Relaxed structures from a DFT study of a regular O atom near the interface of amorphous Al2O3 on amorphous InGaZnO4

They can include metastable forms and reference structures, such as a clean host or a free molecule. Learned potentials proposed many of the starting structures, and made any amorphous part.

A reaction's end (Al52Ga20HIn20O158Zn20, charge +1), relaxed in r2SCAN:
271
Lattice="11 0 0 0 11 0 0 0 25.6374" pbc="T T T"
O 0.272 9.92 0.242
Ga 8.283 3.765 0.293
O 7.59 9.492 0.255
Zn 6.946 0.293 0.487
In 2.575 3.956 0.508
Zn 3.586 0.575 0.593
O 5.684 7.253 0.74
Ga 5.691 5.326 1.06
O 8.966 5.335 1.066
In 3.53 7.514 1.143
In 9.424 9.081 1.103
O 5.895 3.265 1.16
In 10.956 6.127 1.151
O 1.371 7.737 1.161
O 3.84 5.4 1.365
O 3.397 9.8 1.459
O 3.102 2.198 1.6
O 9.046 2.641 1.568
Zn 10.957 2.849 1.641
O 0.448 0.937 1.744
Zn 1.525 9.695 1.804
O 5.802 0.364 2.075
O 0.902 4.426 2.19
Ga 5.891 2.12 2.539
O 9.737 7.498 2.545
O 8.923 10.434 2.69
O 6.375 5.597 2.86
Zn 8.469 5.81 2.914
Ga 10.491 0.258 3.149
O 4.211 7.856 3.249
In 4.612 9.998 3.155
Ga 2.939 1.973 3.395
Zn 8.867 2.836 3.481
O 0.585 9.7 3.558
O 1.202 6.654 3.737
O 4.661 2.655 3.849
O 7.175 1.984 3.851
Ga 10.91 7.923 3.917
O 3.175 0.262 4.048
Zn 4.962 4.693 3.958
Ga 1.341 4.778 3.97
In 6.115 7.393 4.145
O 9.229 4.547 4.216
O 10.042 1.476 4.412
O 1.7 2.857 4.359
O 6.203 9.497 4.405
In 7.741 10.985 4.475
O 3.183 5.109 4.607
Zn 2.945 7.085 4.573
O 7.957 6.967 4.968
Zn 1.917 10.205 4.966
Ga 5.75 2.369 5.487
O 6.126 4.2 5.493
Zn 0.083 2.612 5.657
O 10.715 7.931 5.738
O 0.701 4.635 5.806
O 2.641 8.59 5.778
In 8.129 5.006 5.88
O 5.121 6.747 5.939
O 8.962 10.14 5.936
O 6.793 1.014 6.138
In 2.73 3.913 6.337
O 4.155 2.251 6.543
In 8.677 8.2 6.641
Zn 0.073 6.119 6.788
O 1.097 10.548 6.774
In 4.511 8.428 6.873
Ga 0.934 8.666 7.027
Zn 2.771 0.836 7.082
O 9.784 2.31 7.207
O 1.49 2.397 7.19
Zn 5.584 5.305 7.305
O 4.341 10.463 7.311
In 10.089 0.14 7.418
O 9.227 6.237 7.353
O 7.375 4.335 7.738
O 1.513 7.073 7.702
O 6.803 8.742 7.66
In 6.483 10.871 7.821
O 3.949 4.453 7.971
O 10.28 8.909 8.27
In 8.077 2.51 8.506
Ga 4.379 2.685 8.506
O 8.387 0.252 8.679
O 6.045 1.881 8.702
In 0.219 3.041 8.774
Zn 8.331 5.537 9.007
O 4.213 8.29 8.954
O 3.326 1.133 9.066
O 5.959 6.065 9.218
Ga 3.957 10.212 9.181
O 10.886 0.986 9.406
Zn 2.239 7.378 9.414
O 9.424 3.898 9.592
In 6.305 8.136 9.672
O 2.176 9.716 9.762
Ga 10.047 8.021 9.931
O 5.683 10.369 9.938
Zn 1.633 0.58 9.979
O 1.624 3.923 9.998
O 8.313 7.19 10.13
Ga 4.714 5.267 10.323
O 4.49 3.401 10.36
O 0.457 6.989 10.441
Zn 5.989 1.46 10.614
In 9.319 0.268 10.658
O 7.919 1.837 10.718
O 3.226 6.401 10.731
H 2.515 9.499 10.711
Ga 2.819 3.055 11.182
O 9.805 9.363 11.254
O 2.124 1.425 11.619
In 1.16 5.388 11.617
In 9.149 3.186 11.658
Zn 7.519 6.436 11.946
O 3.384 9.316 11.889
O 5.433 5.898 11.991
Ga 4.222 7.456 11.997
O 5.894 8.438 11.992
O 5.158 1.226 12.287
O 10.972 3.692 12.279
Zn 5.067 10.313 12.307
O 10.096 1.038 12.541
O 2.795 4.267 12.535
O 8.098 4.726 12.463
Ga 0.92 1.239 12.975
Ga 9.824 8.91 13.061
O 8.298 7.803 13.214
Zn 4.329 4.885 13.443
O 0.547 8.268 13.45
Ga 2.279 9.084 13.37
O 3.254 7.322 13.524
Ga 5.935 2.041 13.703
O 7.793 2.227 13.75
O 0.543 5.633 13.652
Ga 6.692 8.463 13.82
O 1.524 10.752 13.875
O 5.862 3.849 14.012
Al 0.05 4.009 14.092
Al 7.723 4.117 14.08
O 6.257 10.221 14.059
O 0.853 2.43 14.325
O 9.504 9.992 14.518
Al 0.615 6.982 14.689
In 9.298 1.115 14.761
O 9.407 3.828 14.845
O 7.441 5.624 15.058
O 3.09 9.235 15.115
O 5.707 7.634 15.235
Al 3.637 7.513 15.341
O 5.328 1.476 15.39
O 4.118 5.703 15.354
O 10.171 7.276 15.632
Al 1.927 10.461 15.637
Al 6.181 10.951 15.674
O 3.052 3.404 15.783
O 1.963 6.784 15.758
Al 5.812 5.728 15.852
O 0.662 4.271 16.012
Al 9.798 9.036 16.014
Al 1.377 2.522 16.063
Al 2.445 5.053 16.074
Al 8.604 6.536 16.087
O 7.834 0.321 16.209
O 2.234 1.017 16.292
O 8.147 8.317 16.311
Al 4.581 2.789 16.404
O 0.435 9.711 16.354
O 10.498 1.891 16.472
Al 9.779 3.587 16.668
O 5.726 4.136 16.79
O 5.503 9.782 16.792
Al 6.493 8.264 16.943
O 8.051 2.826 17.233
O 8.91 5.164 17.198
O 3.952 7.68 17.294
O 6.662 6.439 17.367
Al 7.263 4.336 17.638
O 2.704 10.186 17.686
Al 7.887 1.167 17.767
O 2.507 5.216 17.845
Al 4.162 9.333 17.847
O 4.269 1.969 17.917
O 1.516 2.607 18.037
Al 2.613 1.08 18.133
Al 0.955 9.612 18.07
Al 2.708 6.89 18.321
O 10.303 3.54 18.488
O 1.356 7.975 18.535
O 6.463 0.563 18.628
Al 10.864 1.815 18.64
O 10.173 9.126 18.562
Al 1.143 4.324 18.651
O 6.737 8.542 18.715
O 0.852 0.237 18.821
O 9.303 0.841 18.76
O 0.112 5.775 18.878
Al 9.449 5.081 19.205
Al 7.195 6.828 19.154
O 7.456 4.78 19.337
O 8.935 6.869 19.315
Al 10.688 7.47 19.265
Al 5.099 1.555 19.456
O 4.533 9.376 19.63
Al 9.46 10.326 19.656
Al 6.362 10.01 19.788
O 3.313 0.926 19.873
O 3.43 6.774 19.938
O 1.868 4.266 20.344
O 5.931 6.431 20.344
O 0.432 1.949 20.438
O 5.971 2.846 20.428
O 7.973 10.202 20.507
Al 0.955 0.227 20.709
Al 4.818 7.797 20.745
Al 6.137 4.664 20.782
O 2.051 9.781 20.841
O 5.551 0.398 20.864
O 9.769 4.746 20.933
Al 3.732 10.513 20.919
O 0.1 7.508 20.994
Al 2.928 5.51 21.054
O 10.426 10.398 21.083
Al 1.284 3.024 21.477
O 6.173 8.817 21.468
O 4.364 4.628 21.632
Al 6.587 1.709 21.799
Al 0.04 5.82 21.812
Al 1.653 8.198 21.774
O 3.594 8.24 22.026
Al 7.58 9.639 22.132
O 8.263 2.378 22.223
O 1.804 6.3 22.161
O 7.185 4.902 22.287
Al 8.868 4.236 22.379
O 0.985 0.506 22.52
O 2.686 2.492 22.501
O 0.419 3.997 22.639
O 3.842 10.946 22.723
Al 4.127 3.426 22.911
Al 10.597 10.262 22.867
O 6.971 0.131 22.988
O 9.045 9.099 22.993
O 5.615 2.49 23.09
O 9.764 5.974 23.085
Al 2.459 0.881 23.287
O 0.758 8.884 23.279
Al 6.581 5.794 23.7
O 5.02 6.459 23.665
Al 4.121 7.916 23.66
Al 5.327 10.828 23.681
Al 8.72 1.761 23.836
Al 9.263 7.491 23.778
O 9.989 0.549 24.179
O 9.31 3.568 24.194
O 7.566 7.196 24.224
Al 0.099 3.936 24.334
O 5.344 9.146 24.264
O 4.056 3.529 24.684
O 2.804 8.022 24.789
O 2.135 0.542 24.942
Al 5.712 2.696 24.977
Al 1.033 8.403 25.015
O 5.177 0.87 25.112
O 7.495 1.985 25.122
O 6.69 4.644 25.082
O 1.007 5.146 25.22
O 10.263 7.672 25.24
Al 6.539 8.249 25.23
O 0.563 2.575 25.352
Al 0.438 0.745 25.492

A reaction's end (Al52Ga20HIn20O158Zn20, charge +1), relaxed in r2SCAN:
271
Lattice="11 0 0 0 11 0 0 0 25.6374" pbc="T T T"
Ga 8.298 3.702 0.326
O 7.591 9.453 0.272
O 0.279 9.898 0.262
In 2.574 3.917 0.515
Zn 6.901 0.212 0.65
Zn 3.528 0.517 0.656
O 5.708 7.176 0.689
Ga 5.698 5.271 1.051
O 8.992 5.284 1.07
In 10.963 6.112 1.105
In 3.565 7.482 1.111
O 1.395 7.698 1.129
In 9.435 9.068 1.101
O 5.851 3.159 1.181
O 3.851 5.354 1.338
O 3.073 2.16 1.644
O 9.069 2.62 1.634
O 3.366 9.792 1.581
Zn 10.977 2.86 1.674
O 0.389 0.934 1.78
Zn 1.493 9.625 1.846
O 0.927 4.459 2.18
O 5.864 0.194 2.381
O 9.751 7.471 2.511
Ga 5.841 2.037 2.574
O 8.871 10.472 2.643
O 6.443 5.486 2.815
Zn 8.545 5.734 2.936
O 4.342 7.717 3.106
Ga 10.447 0.243 3.199
Ga 2.877 1.97 3.445
Zn 8.891 2.778 3.55
O 0.519 9.686 3.548
In 4.331 9.877 3.457
O 1.25 6.735 3.744
O 7.184 2.009 3.84
O 4.637 2.62 3.881
Zn 5.02 4.639 3.929
Ga 1.411 4.877 3.945
Ga 10.858 7.914 3.933
In 6.164 7.275 4.081
O 2.953 0.312 4.183
O 9.366 4.474 4.269
In 7.472 10.897 4.286
O 1.699 2.991 4.366
Zn 3.037 7.106 4.509
O 10.155 1.415 4.583
O 3.27 5.155 4.57
O 6.028 9.362 4.648
O 8.032 6.91 4.877
Zn 1.714 10.071 5.116
O 3.166 8.832 5.292
Ga 5.766 2.399 5.499
O 6.202 4.206 5.477
Zn 0.111 2.917 5.62
O 10.69 8.062 5.717
O 8.838 10.128 5.696
O 0.827 4.848 5.845
In 8.241 5.004 5.912
O 5.245 6.765 5.957
O 6.735 0.967 6.055
In 2.797 4 6.323
O 4.183 2.337 6.575
In 8.738 8.234 6.571
In 4.828 8.649 6.604
Zn 0.211 6.454 6.679
In 9.971 0.455 6.798
O 0.999 10.614 6.84
Zn 2.767 0.918 7.102
O 9.784 2.581 7.114
O 1.518 2.526 7.204
Zn 5.655 5.371 7.287
O 4.387 10.549 7.335
O 9.305 6.3 7.36
O 7.419 4.383 7.742
O 6.943 8.832 7.67
O 1.599 7.341 7.751
In 6.536 10.968 7.829
O 3.989 4.556 7.986
Ga 1.026 9.086 8.033
O 8.549 0.405 8.426
In 8.128 2.587 8.55
Ga 4.422 2.757 8.516
O 10.238 8.962 8.566
O 6.095 1.966 8.719
In 0.221 3.14 8.758
O 4.437 8.353 8.8
Zn 8.38 5.589 9.008
O 3.388 1.237 9.082
O 6.12 6.138 9.204
Ga 3.94 10.234 9.168
Zn 1.896 6.271 9.293
H 3.906 7.648 9.261
O 2.118 9.844 9.339
O 10.992 1.197 9.497
O 9.434 3.923 9.68
In 6.469 8.22 9.683
O 1.591 4.293 9.924
O 5.726 10.403 9.872
Zn 1.726 0.607 10.014
Ga 10.012 7.995 10.125
Ga 4.881 5.34 10.294
O 8.329 7.177 10.25
O 4.482 3.521 10.366
O 3.478 6.613 10.402
In 9.456 0.218 10.45
O 0.36 6.833 10.495
Zn 6.035 1.368 10.6
O 7.97 1.707 10.661
Ga 2.785 3.291 11.117
O 9.799 9.396 11.361
O 2.092 1.67 11.573
In 9.122 3.039 11.728
O 3.439 9.385 11.812
In 0.892 5.407 11.856
Ga 4.236 7.565 11.896
O 5.46 5.959 11.997
Zn 7.555 6.413 12.022
O 5.951 8.489 11.959
O 5.155 1.253 12.26
O 10.944 3.626 12.393
Zn 5.034 10.347 12.389
O 10.071 1.033 12.514
O 2.72 4.499 12.484
O 8.146 4.684 12.483
Ga 0.885 1.335 12.909
Ga 9.811 8.993 13.179
Ga 2.275 9.099 13.243
O 8.322 7.816 13.283
Zn 4.323 4.998 13.4
O 3.259 7.326 13.422
O 0.536 8.269 13.468
Ga 5.898 2.072 13.683
O 7.761 2.218 13.709
O 1.531 10.792 13.737
O 0.245 5.655 13.805
Ga 6.693 8.474 13.812
O 5.835 3.886 13.988
Al 7.704 4.104 14.09
O 6.248 10.228 14.068
Al 10.979 3.967 14.23
O 0.789 2.373 14.39
O 9.52 10.016 14.668
In 9.285 1.13 14.78
Al 0.548 7.04 14.77
O 9.34 3.704 14.931
O 3.066 9.244 15.029
O 7.458 5.621 15.06
O 5.687 7.625 15.209
O 4.106 5.709 15.328
Al 3.623 7.526 15.278
O 5.308 1.485 15.37
Al 1.9 10.492 15.491
O 1.97 6.768 15.703
Al 6.166 10.961 15.677
O 3.039 3.391 15.785
Al 5.806 5.715 15.819
O 10.177 7.316 15.804
O 0.657 4.245 16.035
Al 1.375 2.494 16.106
Al 2.445 5.047 16.068
Al 8.585 6.551 16.133
O 7.802 0.363 16.224
Al 9.796 9.066 16.235
O 2.243 0.981 16.284
O 8.104 8.323 16.327
O 0.512 9.706 16.317
Al 4.569 2.779 16.405
O 10.492 1.863 16.56
Al 9.718 3.532 16.748
O 5.713 4.128 16.766
O 5.495 9.777 16.783
Al 6.457 8.245 16.934
O 8.889 5.143 17.217
O 8.015 2.82 17.315
O 3.937 7.686 17.28
O 6.647 6.414 17.358
Al 7.226 4.348 17.653
Al 7.858 1.152 17.805
O 2.495 5.217 17.837
O 2.761 10.202 17.761
O 4.283 1.961 17.926
Al 4.191 9.321 17.876
O 1.531 2.582 18.046
Al 1.036 9.621 18.016
Al 2.638 1.056 18.141
Al 2.712 6.886 18.325
O 10.122 9.123 18.387
O 10.305 3.522 18.522
O 1.347 7.975 18.517
Al 10.859 1.781 18.63
O 6.444 0.525 18.654
Al 1.138 4.306 18.652
O 6.693 8.511 18.714
O 0.837 0.199 18.817
O 9.285 0.818 18.776
O 0.103 5.76 18.86
Al 9.438 5.075 19.204
Al 7.177 6.808 19.165
Al 10.688 7.455 19.219
O 8.927 6.875 19.291
O 7.436 4.787 19.35
Al 5.099 1.535 19.48
Al 9.464 10.284 19.62
O 4.536 9.353 19.662
Al 6.358 9.975 19.812
O 3.324 0.923 19.897
O 3.423 6.748 19.942
O 1.856 4.24 20.346
O 0.432 1.909 20.431
O 5.921 6.407 20.367
O 5.982 2.819 20.455
O 7.987 10.146 20.498
Al 0.958 0.19 20.7
Al 6.137 4.64 20.811
Al 4.815 7.776 20.759
O 5.555 0.371 20.89
O 9.746 4.745 20.928
O 2.072 9.764 20.851
Al 3.745 10.505 20.947
O 0.104 7.498 20.954
O 10.444 10.321 21.046
Al 2.926 5.477 21.063
Al 1.271 2.988 21.477
O 6.179 8.79 21.475
O 4.356 4.579 21.648
Al 6.591 1.671 21.824
Al 0.026 5.808 21.793
Al 1.658 8.175 21.768
O 3.593 8.204 22.035
Al 7.586 9.611 22.138
O 8.264 2.337 22.248
O 1.785 6.272 22.152
O 7.19 4.852 22.312
Al 8.886 4.192 22.395
O 0.975 0.47 22.513
O 2.666 2.461 22.514
O 0.367 3.939 22.627
O 3.85 10.928 22.763
Al 4.125 3.37 22.931
Al 10.598 10.229 22.856
O 6.983 0.099 23.007
O 9.053 9.069 22.988
O 5.599 2.4 23.131
O 9.775 5.948 23.084
Al 2.441 0.846 23.304
O 0.763 8.855 23.272
O 5.028 6.415 23.645
Al 6.587 5.743 23.729
Al 4.148 7.886 23.658
Al 5.341 10.809 23.731
Al 9.272 7.461 23.776
Al 8.7 1.704 23.868
O 9.992 0.509 24.187
O 9.302 3.525 24.219
O 7.581 7.151 24.22
Al 0.095 3.893 24.335
O 5.372 9.108 24.261
O 4.052 3.456 24.701
O 2.833 8.039 24.784
O 2.119 0.515 24.961
Al 5.707 2.621 25.026
Al 1.051 8.393 25.013
O 6.687 4.578 25.111
O 5.189 0.783 25.227
O 7.499 1.921 25.18
O 1.02 5.109 25.189
O 10.274 7.659 25.228
Al 6.563 8.208 25.228
O 0.559 2.55 25.376
Al 0.421 0.723 25.53

A reaction's end (Al52Ga20HIn20O158Zn20, charge +1), relaxed in HSE06:
271
Lattice="11 0 0 0 11 0 0 0 25.6374" pbc="T T T"
O 7.574 9.471 0.221
O 0.254 9.909 0.228
Ga 8.304 3.751 0.3
In 2.587 3.957 0.495
Zn 6.903 0.23 0.649
O 5.695 7.204 0.636
Zn 3.53 0.558 0.662
In 9.403 9.077 1.04
Ga 5.689 5.319 1.054
O 8.99 5.32 1.074
In 10.958 6.134 1.133
In 3.578 7.528 1.055
O 1.392 7.716 1.11
O 5.837 3.228 1.165
O 3.838 5.405 1.29
O 3.053 2.21 1.648
O 9.081 2.679 1.613
Zn 10.991 2.887 1.611
O 3.332 9.838 1.604
O 0.39 0.955 1.725
Zn 1.456 9.65 1.812
O 0.924 4.475 2.178
O 5.825 0.29 2.34
O 9.659 7.534 2.503
O 8.81 10.557 2.497
Ga 5.813 2.114 2.556
O 6.388 5.576 2.842
Zn 8.456 5.795 2.921
Ga 10.375 0.293 3.086
O 4.302 7.724 3.059
Ga 2.851 2.023 3.447
Zn 8.862 2.86 3.516
O 0.419 9.727 3.491
In 4.27 9.901 3.476
O 1.072 6.717 3.695
O 7.162 2.077 3.817
O 4.609 2.68 3.871
Ga 10.752 7.974 3.925
Zn 5 4.687 3.954
Ga 1.359 4.88 3.958
In 7.384 10.918 4.125
O 2.916 0.372 4.21
Zn 2.889 7.12 4.231
In 6.033 7.339 4.241
O 9.329 4.548 4.263
O 1.653 3.024 4.371
O 6.024 9.397 4.432
O 10.132 1.451 4.497
O 3.224 5.195 4.562
O 7.909 6.909 4.971
Zn 1.59 10.153 5.047
O 2.966 8.822 5.116
Ga 5.742 2.431 5.471
O 6.185 4.239 5.512
O 8.742 10.1 5.526
Zn 0.137 2.982 5.661
O 10.625 8.133 5.716
O 6.605 0.909 5.935
O 0.873 4.943 5.897
In 8.259 5.02 5.94
O 5.099 6.846 6.099
In 2.805 4.075 6.374
In 9.806 0.547 6.502
In 8.645 8.236 6.518
O 4.173 2.373 6.564
Zn 0.274 6.582 6.698
O 0.87 10.742 6.774
In 3.931 8.321 6.874
Zn 2.778 0.978 6.992
O 9.755 2.62 7.039
O 1.518 2.57 7.182
O 4.21 10.419 7.224
Zn 5.66 5.391 7.34
O 9.383 6.343 7.361
O 1.736 7.737 7.629
In 6.439 10.839 7.647
O 7.45 4.432 7.769
O 7.079 8.831 7.797
O 4.015 4.524 8.024
Ga 0.883 9.359 8.023
O 8.475 0.433 8.165
In 8.114 2.568 8.515
Ga 4.439 2.727 8.524
O 6.105 1.892 8.652
O 10.201 9.111 8.737
In 0.23 3.085 8.773
O 3.366 1.189 9.033
Zn 8.545 5.54 9.003
O 4.201 8.345 8.97
Ga 3.933 10.272 9.08
O 5.971 6.112 9.265
O 10.95 1.155 9.52
Zn 2.311 7.414 9.479
O 2.058 9.845 9.465
O 9.44 3.827 9.645
In 6.287 8.143 9.601
O 5.696 10.375 9.802
Zn 1.693 0.704 10.017
O 1.65 3.925 10.024
In 9.406 10.93 10.014
O 8.35 7.077 10.244
Ga 10.019 7.918 10.191
Ga 4.764 5.247 10.325
O 4.52 3.407 10.371
O 0.524 6.921 10.413
Zn 6.147 1.267 10.547
O 8.1 1.497 10.593
O 3.306 6.403 10.734
H 2.669 9.647 11.11
Ga 2.859 3.064 11.2
O 9.762 9.377 11.357
In 1.107 5.297 11.635
O 2.198 1.434 11.7
In 9.196 2.815 11.761
O 3.23 9.428 11.878
O 5.494 5.838 12.038
Zn 7.616 6.257 11.988
Ga 4.292 7.32 12.04
O 5.776 8.48 12.009
O 5.26 1.194 12.233
O 10.953 3.639 12.298
O 8.138 4.5 12.422
Zn 5.069 10.316 12.366
O 2.82 4.305 12.523
O 10.143 1.044 12.792
Ga 0.963 1.255 13.056
O 8.262 7.773 13.21
Ga 9.768 8.954 13.155
Ga 2.217 9.065 13.449
Zn 4.359 4.782 13.481
O 3.279 7.413 13.513
O 0.504 8.248 13.483
Ga 5.961 1.98 13.709
O 0.502 5.609 13.655
O 7.805 2.147 13.767
Ga 6.668 8.426 13.817
O 5.89 3.782 14.039
O 1.544 10.746 13.95
Al 0.059 3.97 14.1
Al 7.759 4.033 14.079
O 6.24 10.181 14.09
O 1.022 2.505 14.35
Al 0.588 6.942 14.709
O 9.485 9.924 14.657
In 9.322 1.05 14.808
O 9.431 3.767 14.868
O 7.467 5.569 15.044
O 5.723 7.596 15.244
O 3.107 9.217 15.151
O 4.137 5.687 15.336
O 5.318 1.43 15.391
Al 3.654 7.495 15.357
O 1.98 6.753 15.72
O 10.179 7.223 15.696
Al 1.962 10.445 15.705
Al 6.185 10.916 15.701
O 3.09 3.402 15.841
Al 5.835 5.675 15.842
Al 1.416 2.52 16.099
O 0.675 4.263 16.071
Al 2.455 5.039 16.098
Al 8.598 6.488 16.113
Al 9.826 8.971 16.142
O 7.822 0.308 16.235
O 2.269 1.009 16.335
Al 4.603 2.746 16.43
O 8.16 8.255 16.37
O 0.479 9.661 16.39
O 10.54 1.864 16.476
Al 9.807 3.55 16.685
O 5.749 4.093 16.788
O 5.52 9.736 16.811
Al 6.499 8.211 16.959
O 8.916 5.116 17.212
O 8.072 2.787 17.262
O 3.953 7.649 17.307
O 6.672 6.383 17.362
Al 7.279 4.294 17.646
O 2.727 10.159 17.702
Al 7.893 1.134 17.793
O 4.3 1.935 17.948
O 2.511 5.211 17.863
Al 4.182 9.299 17.866
O 1.54 2.583 18.07
Al 0.99 9.58 18.099
Al 2.639 1.06 18.166
Al 2.726 6.867 18.358
O 10.32 3.505 18.504
O 10.17 9.086 18.527
Al 10.886 1.783 18.648
O 1.368 7.943 18.573
O 6.478 0.519 18.657
Al 1.149 4.301 18.654
O 6.718 8.476 18.733
O 0.868 0.203 18.836
O 9.326 0.801 18.757
O 0.112 5.741 18.892
Al 9.454 5.041 19.214
Al 7.198 6.768 19.163
O 7.454 4.74 19.344
O 8.937 6.827 19.316
Al 10.688 7.428 19.273
Al 5.116 1.501 19.488
O 4.541 9.341 19.642
Al 9.476 10.29 19.651
Al 6.371 9.957 19.807
O 3.338 0.879 19.896
O 3.46 6.732 19.958
O 0.449 1.915 20.447
O 1.873 4.246 20.353
O 5.944 6.38 20.364
O 5.982 2.798 20.462
O 7.99 10.158 20.504
Al 0.965 0.198 20.722
Al 4.844 7.76 20.75
Al 6.144 4.617 20.804
O 2.053 9.755 20.848
O 5.566 0.347 20.89
O 9.762 4.709 20.942
O 0.096 7.474 20.998
Al 3.744 10.458 20.955
Al 2.945 5.473 21.073
O 10.44 10.36 21.077
Al 1.292 2.999 21.479
O 6.196 8.783 21.458
O 4.369 4.566 21.65
Al 6.597 1.661 21.821
Al 0.05 5.78 21.808
Al 1.651 8.172 21.77
O 3.608 8.256 22.002
Al 7.586 9.618 22.136
O 8.257 2.348 22.249
O 1.816 6.287 22.154
O 7.181 4.853 22.31
Al 8.868 4.201 22.393
O 0.985 0.468 22.53
O 2.679 2.454 22.508
O 0.43 3.98 22.632
O 3.853 10.935 22.757
Al 4.135 3.356 22.92
Al 10.597 10.238 22.867
O 6.991 0.109 23.005
O 9.053 9.077 22.986
O 5.598 2.381 23.13
O 9.78 5.939 23.083
Al 2.452 0.849 23.304
O 0.756 8.857 23.269
O 5.034 6.468 23.596
Al 4.148 7.933 23.628
Al 6.577 5.768 23.709
Al 5.345 10.851 23.722
Al 9.281 7.463 23.754
Al 8.694 1.725 23.864
O 9.983 0.529 24.175
O 9.31 3.543 24.2
O 7.583 7.169 24.186
O 5.366 9.145 24.236
Al 0.098 3.923 24.323
O 4.059 3.475 24.684
O 2.832 8.071 24.76
O 2.127 0.526 24.96
Al 5.712 2.647 25.02
Al 1.04 8.4 25.002
O 6.692 4.622 25.102
O 5.189 0.814 25.223
O 7.498 1.962 25.175
O 1.006 5.12 25.214
O 10.269 7.66 25.218
Al 6.555 8.227 25.179
O 0.564 2.562 25.33
Al 0.421 0.739 25.489
